Relaxed structures: Fm-3m LiBr(110) on I-42d CuGaS2(103)

5 cells of LiBr(110) on 2 of CuGaS2(103), with [001] along [010]; the film is strained by −1.0% and −2.5% in the plane and +1.3% along its normal. The learned potential PET-MAD placed the film on the substrate, for up to three pairs of terminations. DFT then relaxed up to 6 Å on each side of the interface, with the rest of the substrate held and the rest of the film rigid, and the same atoms of each slab alone.

The interface (50 Br, 32 Cu, 32 Ga, 50 Li and 64 S atoms), relaxed in r2SCAN+rVV10:
228
Lattice="5.3055 0 0 0 19.0472 0 0 0 56" pbc="T T F"
S 3.676 8.848 6.796
S 1.023 18.371 6.796
Cu 2.532 0.661 7.422
S 3.888 5.256 7.413
Cu 5.185 10.185 7.422
S 1.235 14.78 7.413
Cu 4.878 7.234 7.816
Cu 2.226 16.758 7.816
Ga 4.896 3.707 8.499
Ga 2.243 13.23 8.499
S 4.034 1.616 8.582
S 1.381 11.139 8.582
Ga 2.722 9.225 8.772
Ga 0.069 18.748 8.772
S 1.332 7.414 9.203
S 3.985 16.937 9.203
Cu 2.847 5.596 9.409
Cu 0.194 15.12 9.409
S 1.325 3.845 9.94
S 3.978 13.369 9.94
Cu 2.58 1.969 10.34
Cu 5.233 11.492 10.34
S 1.306 0.111 10.688
S 3.959 9.635 10.688
Ga 0.02 7.828 11.025
Ga 2.673 17.352 11.025
S 3.961 6.007 11.388
S 1.308 15.53 11.388
Ga 0.003 4.203 11.793
Ga 2.655 13.726 11.793
S 3.979 2.358 12.136
S 1.326 11.881 12.136
Cu 0 0.533 12.501
Cu 2.653 10.057 12.501
S 1.329 8.23 12.865
S 3.982 17.754 12.865
Cu 2.653 6.403 13.23
Cu 0 15.927 13.23
S 1.326 4.579 13.595
S 3.979 14.102 13.595
Ga 2.653 2.75 13.958
Ga 0 12.274 13.958
S 1.324 0.923 14.323
S 3.977 10.447 14.323
Ga 0 8.62 14.687
Ga 2.653 18.144 14.687
S 3.979 6.791 15.05
S 1.326 16.315 15.05
Cu 0 4.967 15.415
Cu 2.653 14.49 15.415
S 3.982 3.14 15.78
S 1.329 12.664 15.78
Cu 0 1.313 16.144
Cu 2.653 10.837 16.144
S 1.326 9.012 16.51
S 3.979 18.536 16.51
Ga 2.653 7.183 16.872
Ga 0 16.707 16.872
S 1.324 5.357 17.237
S 3.977 14.88 17.237
Ga 2.653 3.53 17.601
Ga 0 13.054 17.601
S 1.326 1.701 17.964
S 3.979 11.225 17.964
Cu 0 9.4 18.33
Cu 2.653 18.924 18.33
S 3.982 7.573 18.694
S 1.329 17.097 18.694
Cu 0 5.747 19.058
Cu 2.653 15.27 19.058
S 3.979 3.922 19.424
S 1.326 13.446 19.424
Ga 0 2.093 19.787
Ga 2.653 11.617 19.787
S 3.977 0.267 20.151
S 1.324 9.79 20.151
Ga 2.653 7.963 20.515
Ga 0 17.487 20.515
S 1.326 6.135 20.878
S 3.979 15.658 20.878
Cu 2.653 4.31 21.244
Cu 0 13.834 21.244
S 1.329 2.483 21.608
S 3.982 12.007 21.608
Cu 2.653 0.657 21.972
Cu 0 10.18 21.972
S 3.979 8.356 22.338
S 1.326 17.879 22.338
Ga 0 6.527 22.701
Ga 2.653 16.05 22.701
S 3.977 4.7 23.065
S 1.324 14.224 23.065
Ga 0 2.873 23.43
Ga 2.653 12.397 23.43
S 3.979 1.045 23.793
S 1.326 10.568 23.793
Cu 2.67 8.748 24.188
Cu 0.005 18.273 24.155
S 1.324 6.922 24.542
S 3.981 16.454 24.499
Cu 5.265 14.612 24.845
Cu 2.663 5.094 24.908
S 1.304 3.278 25.267
S 3.994 12.772 25.261
Ga 2.629 1.437 25.603
Ga 0.031 10.951 25.616
S 3.985 9.146 26.029
S 1.293 18.674 25.988
Ga 2.66 16.868 26.33
Ga 0.015 7.33 26.381
S 1.38 14.971 26.583
S 3.986 5.485 26.746
Cu 5.292 3.642 27.115
Cu 2.708 13.194 27.123
S 3.925 1.831 27.448
S 1.428 11.316 27.401
Cu 5.274 19.018 27.826
Cu 2.8 9.525 27.987
S 3.933 17.214 28.145
S 1.381 7.701 28.193
Ga 5.23 15.395 28.249
Ga 2.563 5.788 28.501
S 1.22 4.055 28.988
Ga 5.23 11.677 29.034
S 4.037 13.595 28.965
Ga 2.354 2.084 29.058
S 0.926 0.616 29.77
S 4.098 9.962 29.853
Li 0.019 7.949 30.138
Br 1.346 15.836 30.133
Br 3.602 6.26 30.684
Br 1.621 12.201 30.918
Li 0.095 14.189 31.414
Li 0.585 2.34 31.5
Br 3.359 2.576 31.537
Li 0.895 17.992 31.474
Li 0.043 10.484 31.831
Br 3.485 17.76 31.868
Br 0.439 8.322 33.071
Li 3.297 0.645 33.421
Li 3.194 4.282 33.504
Br 0.55 4.473 33.512
Li 3.057 8.106 33.571
Br 0.638 0.659 33.664
Br 0.482 15.666 33.656
Li 3.153 16.194 33.731
Br 5.281 12.011 33.854
Li 2.616 12.107 33.933
Li 0.52 2.579 35.421
Br 3.119 6.373 35.426
Li 0.464 6.124 35.478
Br 2.893 10.033 35.464
Li 0.468 17.825 35.53
Br 3.165 2.578 35.552
Li 0.258 10.131 35.642
Li 0.311 14.047 35.646
Br 2.964 13.957 35.628
Br 3.117 17.78 35.67
Br 0.401 0.629 37.519
Li 3.054 0.629 37.519
Br 0.401 4.439 37.519
Li 3.054 4.439 37.519
Br 0.401 8.248 37.519
Li 3.054 8.248 37.519
Br 0.401 12.057 37.519
Li 3.054 12.057 37.519
Br 0.401 15.867 37.519
Li 3.054 15.867 37.519
Li 0.401 2.534 39.468
Br 3.054 2.534 39.468
Li 0.401 6.343 39.468
Br 3.054 6.343 39.468
Li 0.401 10.153 39.468
Br 3.054 10.153 39.468
Li 0.401 13.962 39.468
Br 3.054 13.962 39.468
Li 0.401 17.772 39.468
Br 3.054 17.772 39.468
Br 0.401 0.629 41.417
Li 3.054 0.629 41.417
Br 0.401 4.439 41.417
Li 3.054 4.439 41.417
Br 0.401 8.248 41.417
Li 3.054 8.248 41.417
Br 0.401 12.057 41.417
Li 3.054 12.057 41.417
Br 0.401 15.867 41.417
Li 3.054 15.867 41.417
Li 0.401 2.534 43.366
Br 3.054 2.534 43.366
Li 0.401 6.343 43.366
Br 3.054 6.343 43.366
Li 0.401 10.153 43.366
Br 3.054 10.153 43.366
Li 0.401 13.962 43.366
Br 3.054 13.962 43.366
Li 0.401 17.772 43.366
Br 3.054 17.772 43.366
Li 3.06 0.634 45.214
Li 3.06 4.444 45.214
Li 3.06 8.253 45.214
Li 3.06 12.062 45.214
Li 3.06 15.872 45.214
Br 0.411 0.627 45.299
Br 0.411 4.436 45.299
Br 0.411 8.246 45.299
Br 0.411 12.055 45.299
Br 0.411 15.864 45.299
Br 3.054 2.535 47.189
Br 3.054 6.345 47.189
Br 3.054 10.154 47.189
Br 3.054 13.964 47.189
Br 3.054 17.773 47.189
Li 0.402 2.54 47.426
Li 0.402 6.35 47.426
Li 0.402 10.159 47.426
Li 0.402 13.969 47.426
Li 0.402 17.778 47.426
Li 3.045 0.63 48.844
Li 3.045 4.44 48.844
Li 3.045 8.249 48.844
Li 3.045 12.059 48.844
Li 3.045 15.868 48.844
Br 0.391 0.632 49.227
Br 0.391 4.441 49.227
Br 0.391 8.251 49.227
Br 0.391 12.06 49.227
Br 0.391 15.869 49.227

The strained slab of Fm-3m LiBr(110) alone (50 Br and 50 Li atoms), relaxed in r2SCAN+rVV10:
100
Lattice="5.3055 0 0 0 19.0472 0 0 0 30.72" pbc="T T F"
Br 3.093 2.574 6.574
Br 3.093 6.383 6.574
Br 3.093 10.193 6.574
Br 3.093 14.002 6.574
Br 3.093 17.812 6.574
Li 0.438 2.576 6.959
Li 0.438 6.385 6.959
Li 0.438 10.195 6.959
Li 0.438 14.004 6.959
Li 0.438 17.814 6.959
Li 3.091 0.672 8.38
Li 3.091 4.481 8.38
Li 3.091 8.291 8.38
Li 3.091 12.1 8.38
Li 3.091 15.91 8.38
Br 0.438 0.671 8.614
Br 0.438 4.481 8.614
Br 0.438 8.29 8.614
Br 0.438 12.1 8.614
Br 0.438 15.909 8.614
Br 3.088 2.574 10.505
Br 3.088 6.383 10.505
Br 3.088 10.193 10.505
Br 3.088 14.002 10.505
Br 3.088 17.812 10.505
Li 0.436 2.579 10.586
Li 0.436 6.389 10.586
Li 0.436 10.198 10.586
Li 0.436 14.008 10.586
Li 0.436 17.817 10.586
Br 0.439 0.671 12.438
Li 3.091 0.671 12.438
Br 0.439 4.481 12.438
Li 3.091 4.481 12.438
Br 0.439 8.29 12.438
Li 3.091 8.29 12.438
Br 0.439 12.1 12.438
Li 3.091 12.1 12.438
Br 0.439 15.909 12.438
Li 3.091 15.909 12.438
Li 0.439 2.576 14.387
Br 3.091 2.576 14.387
Li 0.439 6.385 14.387
Br 3.091 6.385 14.387
Li 0.439 10.195 14.387
Br 3.091 10.195 14.387
Li 0.439 14.004 14.387
Br 3.091 14.004 14.387
Li 0.439 17.814 14.387
Br 3.091 17.814 14.387
Br 0.439 0.671 16.335
Li 3.091 0.671 16.335
Br 0.439 4.481 16.335
Li 3.091 4.481 16.335
Br 0.439 8.29 16.335
Li 3.091 8.29 16.335
Br 0.439 12.1 16.335
Li 3.091 12.1 16.335
Br 0.439 15.909 16.335
Li 3.091 15.909 16.335
Li 0.439 2.576 18.284
Br 3.091 2.576 18.284
Li 0.439 6.385 18.284
Br 3.091 6.385 18.284
Li 0.439 10.195 18.284
Br 3.091 10.195 18.284
Li 0.439 14.004 18.284
Br 3.091 14.004 18.284
Li 0.439 17.814 18.284
Br 3.091 17.814 18.284
Li 3.098 0.676 20.132
Li 3.098 4.486 20.132
Li 3.098 8.295 20.132
Li 3.098 12.104 20.132
Li 3.098 15.914 20.132
Br 0.449 0.669 20.217
Br 0.449 4.478 20.217
Br 0.449 8.288 20.217
Br 0.449 12.097 20.217
Br 0.449 15.907 20.217
Br 3.092 2.578 22.108
Br 3.092 6.387 22.108
Br 3.092 10.197 22.108
Br 3.092 14.006 22.108
Br 3.092 17.815 22.108
Li 0.44 2.582 22.345
Li 0.44 6.392 22.345
Li 0.44 10.201 22.345
Li 0.44 14.011 22.345
Li 0.44 17.82 22.345
Li 3.083 0.673 23.762
Li 3.083 4.482 23.762
Li 3.083 8.291 23.762
Li 3.083 12.101 23.762
Li 3.083 15.91 23.762
Br 0.429 0.674 24.146
Br 0.429 4.483 24.146
Br 0.429 8.293 24.146
Br 0.429 12.102 24.146
Br 0.429 15.912 24.146

The interface (50 Br, 32 Cu, 32 Ga, 50 Li and 64 S atoms), relaxed in r2SCAN+rVV10:
228
Lattice="5.3055 0 0 0 19.0472 0 0 0 56" pbc="T T F"
S 3.842 0.803 6.724
S 1.189 10.327 6.724
S 1.322 6.67 7.543
S 3.975 16.194 7.543
Ga 2.185 8.774 7.738
Ga 4.838 18.298 7.738
S 1.344 3.039 8.449
S 3.997 12.563 8.449
Ga 2.302 5.022 8.645
Ga 4.955 14.546 8.645
Cu 2.83 1.152 8.69
Cu 0.177 10.675 8.69
S 3.956 8.917 9.175
S 1.304 18.44 9.175
Cu 0.097 7.101 9.449
Cu 2.75 16.625 9.449
S 4.076 5.278 9.968
S 1.424 14.801 9.968
Ga 0.002 3.321 10.249
Ga 2.654 12.845 10.249
S 3.947 1.549 10.656
S 1.295 11.072 10.656
Ga 2.679 9.28 11.027
Ga 0.026 18.803 11.027
S 1.323 7.458 11.369
S 3.976 16.982 11.369
Cu 2.633 5.607 11.722
Cu 5.286 15.131 11.722
S 1.314 3.783 12.105
S 3.967 13.306 12.105
Cu 2.653 1.97 12.48
Cu 0 11.493 12.48
S 1.326 0.145 12.846
S 3.979 9.669 12.846
Ga 0 7.84 13.209
Ga 2.653 17.364 13.209
S 3.977 6.013 13.573
S 1.324 15.537 13.573
Ga 0 4.187 13.937
Ga 2.653 13.71 13.937
S 3.979 2.358 14.3
S 1.326 11.881 14.3
Cu 0 0.533 14.666
Cu 2.653 10.057 14.666
S 1.329 8.23 15.03
S 3.982 17.754 15.03
Cu 2.653 6.403 15.394
Cu 0 15.927 15.394
S 1.326 4.579 15.76
S 3.979 14.102 15.76
Ga 2.653 2.75 16.123
Ga 0 12.274 16.123
S 1.324 0.923 16.487
S 3.977 10.447 16.487
Ga 0 8.62 16.851
Ga 2.653 18.144 16.851
S 3.979 6.791 17.215
S 1.326 16.315 17.215
Cu 0 4.967 17.58
Cu 2.653 14.49 17.58
S 3.982 3.14 17.944
S 1.329 12.664 17.944
Cu 0 1.313 18.309
Cu 2.653 10.837 18.309
S 1.326 9.012 18.674
S 3.979 18.536 18.674
Ga 2.653 7.183 19.037
Ga 0 16.707 19.037
S 1.324 5.357 19.401
S 3.977 14.88 19.401
Ga 2.653 3.53 19.766
Ga 0 13.054 19.766
S 1.326 1.701 20.129
S 3.979 11.225 20.129
Cu 0 9.4 20.494
Cu 2.653 18.924 20.494
S 3.982 7.573 20.859
S 1.329 17.097 20.859
Cu 0 5.747 21.223
Cu 2.653 15.27 21.223
S 3.979 3.922 21.588
S 1.326 13.446 21.588
Ga 0 2.093 21.951
Ga 2.653 11.617 21.951
S 3.977 0.267 22.316
S 1.324 9.79 22.316
Ga 2.653 7.963 22.68
Ga 0 17.487 22.68
S 1.326 6.135 23.043
S 3.979 15.658 23.043
Cu 2.653 4.31 23.409
Cu 0 13.834 23.409
S 1.329 2.483 23.773
S 3.982 12.007 23.773
Cu 2.653 0.657 24.137
Cu 0 10.18 24.137
S 3.987 8.353 24.5
S 1.328 17.869 24.501
Ga 2.651 16.024 24.838
Ga 0.013 6.523 24.883
S 3.939 4.724 25.244
S 1.329 14.222 25.258
Ga 5.263 2.9 25.564
Ga 2.712 12.401 25.637
S 3.943 1.051 25.925
S 1.347 10.603 25.971
Cu 2.639 8.759 26.311
Cu 5.228 18.258 26.257
S 1.361 6.897 26.701
S 3.99 16.39 26.684
Cu 2.701 5.07 27.174
Cu 0.226 14.637 27.246
S 1.243 3.284 27.397
S 4.09 12.829 27.428
Ga 2.553 1.442 27.703
Ga 0.147 10.992 27.913
S 4.081 9.136 28.057
Ga 2.301 16.671 28.128
S 1.205 18.638 28.107
Ga 5.216 7.187 28.446
Cu 4.835 3.451 28.822
Cu 2.402 13.233 28.818
S 3.939 5.471 29.051
S 1.288 15.111 29.221
Cu 5.028 0.173 29.586
S 3.554 1.791 29.627
Cu 2.912 9.973 29.683
S 1.341 11.488 29.761
Br 1.282 7.707 30.409
Li 2.77 5.876 31.076
Li 1.571 13.698 31.492
Br 4.275 13.918 31.643
Br 4.725 17.857 31.634
Li 2.537 2.556 31.833
Br 4.167 10.003 31.906
Li 1.424 10.176 31.986
Li 2.057 17.829 32.047
Br 5.208 2.868 32.068
Br 2.412 4.844 33.367
Li 4.317 12.159 33.497
Li 4.545 15.682 33.508
Li 4.855 0.751 33.623
Br 2.205 0.744 33.713
Br 1.69 12.154 33.697
Br 1.905 15.943 33.672
Li 4.942 4.489 33.925
Br 1.762 8.384 33.909
Li 4.409 8.518 33.99
Br 4.675 17.908 35.649
Br 4.723 2.669 35.728
Br 4.653 6.438 35.697
Li 2.004 6.543 35.706
Li 1.847 10.293 35.691
Li 1.884 14.044 35.671
Br 4.537 14.085 35.66
Li 2.018 17.779 35.677
Li 2.084 2.558 35.808
Br 4.504 10.317 35.761
Br 1.968 0.744 37.64
Li 4.621 0.744 37.64
Br 1.968 4.553 37.64
Li 4.621 4.553 37.64
Br 1.968 8.363 37.64
Li 4.621 8.363 37.64
Br 1.968 12.172 37.64
Li 4.621 12.172 37.64
Br 1.968 15.982 37.64
Li 4.621 15.982 37.64
Li 1.968 2.649 39.589
Br 4.621 2.649 39.589
Li 1.968 6.458 39.589
Br 4.621 6.458 39.589
Li 1.968 10.268 39.589
Br 4.621 10.268 39.589
Li 1.968 14.077 39.589
Br 4.621 14.077 39.589
Li 1.968 17.887 39.589
Br 4.621 17.887 39.589
Br 1.968 0.744 41.537
Li 4.621 0.744 41.537
Br 1.968 4.553 41.537
Li 4.621 4.553 41.537
Br 1.968 8.363 41.537
Li 4.621 8.363 41.537
Br 1.968 12.172 41.537
Li 4.621 12.172 41.537
Br 1.968 15.982 41.537
Li 4.621 15.982 41.537
Li 1.968 2.649 43.486
Br 4.621 2.649 43.486
Li 1.968 6.458 43.486
Br 4.621 6.458 43.486
Li 1.968 10.268 43.486
Br 4.621 10.268 43.486
Li 1.968 14.077 43.486
Br 4.621 14.077 43.486
Li 1.968 17.887 43.486
Br 4.621 17.887 43.486
Li 4.628 0.749 45.334
Li 4.628 4.558 45.334
Li 4.628 8.368 45.334
Li 4.628 12.177 45.334
Li 4.628 15.987 45.334
Br 1.978 0.742 45.419
Br 1.978 4.551 45.419
Br 1.978 8.361 45.419
Br 1.978 12.17 45.419
Br 1.978 15.979 45.419
Br 4.622 2.65 47.31
Br 4.622 6.46 47.31
Br 4.622 10.269 47.31
Br 4.622 14.079 47.31
Br 4.622 17.888 47.31
Li 1.97 2.655 47.547
Li 1.97 6.465 47.547
Li 1.97 10.274 47.547
Li 1.97 14.084 47.547
Li 1.97 17.893 47.547
Li 4.613 0.745 48.964
Li 4.613 4.555 48.964
Li 4.613 8.364 48.964
Li 4.613 12.174 48.964
Li 4.613 15.983 48.964
Br 1.958 0.747 49.348
Br 1.958 4.556 49.348
Br 1.958 8.365 49.348
Br 1.958 12.175 49.348
Br 1.958 15.984 49.348
